Relaxed structures from a DFT study of Zr on W's site beside an adatom of H in free-standing monolayer 2H-WS2

They can include metastable forms and reference structures, such as a clean host or a free molecule. Learned potentials proposed many of the starting structures, and made any amorphous part.

A slab (HS72W35Zr, charge -1), relaxed in rev-vdW-DF2:
109
Lattice="19.0394 0 0 -9.5197 16.4886 0 0 0 19" pbc="T T F"
S 3.172 1.831 7.337
S 6.348 1.831 7.326
S 9.518 1.832 7.327
S 12.688 1.832 7.333
S 15.862 1.84 7.344
S -0.001 1.941 7.289
S -1.596 4.611 7.329
S 1.594 4.613 7.323
S 4.76 4.582 7.326
S 7.932 4.58 7.327
S 11.104 4.58 7.329
S 14.275 4.583 7.333
S -3.175 7.338 7.325
S -0.001 7.341 7.323
S 3.173 7.338 7.322
S 6.346 7.327 7.327
S 9.518 7.326 7.329
S 12.691 7.327 7.329
S -4.753 10.07 7.325
S -1.584 10.078 7.323
S 1.583 10.078 7.322
S 4.752 10.069 7.325
S 7.93 10.072 7.334
S 11.106 10.071 7.333
S -6.325 12.801 7.33
S -3.163 12.817 7.323
S 0 12.821 7.322
S 3.162 12.818 7.325
S 6.322 12.797 7.323
S 9.525 12.817 7.344
S -7.839 15.517 7.289
S 7.849 15.524 7.331
S -4.728 15.563 7.323
S -1.578 15.567 7.322
S 1.576 15.569 7.325
S 4.724 15.565 7.323
Zr 0.047 0.027 8.909
W 15.791 0.001 8.909
W 4.762 2.749 8.901
W 7.933 2.747 8.901
W 11.101 2.748 8.905
W -1.601 2.791 8.91
W 1.598 2.795 8.904
W 14.273 2.752 8.91
W -3.18 5.516 8.905
W 0.001 5.519 8.903
W 3.178 5.516 8.9
W 6.346 5.496 8.901
W 9.517 5.495 8.903
W 12.688 5.497 8.905
W -4.758 8.245 8.903
W 4.756 8.243 8.902
W 7.93 8.239 8.905
W 11.105 8.24 8.905
W -1.587 8.252 8.901
W 1.585 8.252 8.9
W -6.332 10.977 8.905
W -3.166 10.988 8.901
W 0 10.992 8.9
W 3.165 10.987 8.902
W 6.329 10.975 8.908
W 9.52 10.984 8.91
W -7.903 13.707 8.91
W -4.739 13.73 8.903
W -1.58 13.736 8.9
W 1.578 13.736 8.902
W 4.74 13.729 8.903
W 7.897 13.675 8.909
W -6.3 16.475 8.904
W -3.154 16.483 8.9
W -0.003 16.486 8.902
W 3.15 16.482 8.908
S 7.851 15.525 10.448
S 3.176 1.834 10.468
S 6.348 1.831 10.475
S 9.515 1.831 10.478
S 12.681 1.833 10.482
S 15.86 1.849 10.48
S 0.005 1.954 10.524
S -1.595 4.618 10.482
S 1.597 4.617 10.48
S 4.76 4.582 10.475
S 7.93 4.579 10.477
S 11.102 4.58 10.479
S 14.274 4.589 10.48
S -3.173 7.34 10.481
S 0 7.343 10.479
S 3.171 7.338 10.479
S 6.343 7.325 10.478
S 9.518 7.324 10.479
S 12.693 7.328 10.479
S -4.749 10.07 10.481
S -1.583 10.078 10.478
S 1.581 10.077 10.479
S 4.745 10.065 10.481
S 7.928 10.066 10.482
S 11.111 10.068 10.481
S -6.318 12.799 10.482
S -3.16 12.817 10.479
S -0.002 12.82 10.479
S 3.158 12.816 10.479
S 6.311 12.789 10.489
S 9.532 12.811 10.48
S -7.825 15.516 10.524
S -4.723 15.563 10.48
S -1.579 15.566 10.479
S 1.569 15.566 10.481
S 4.712 15.559 10.489
H 7.397 15.263 11.711
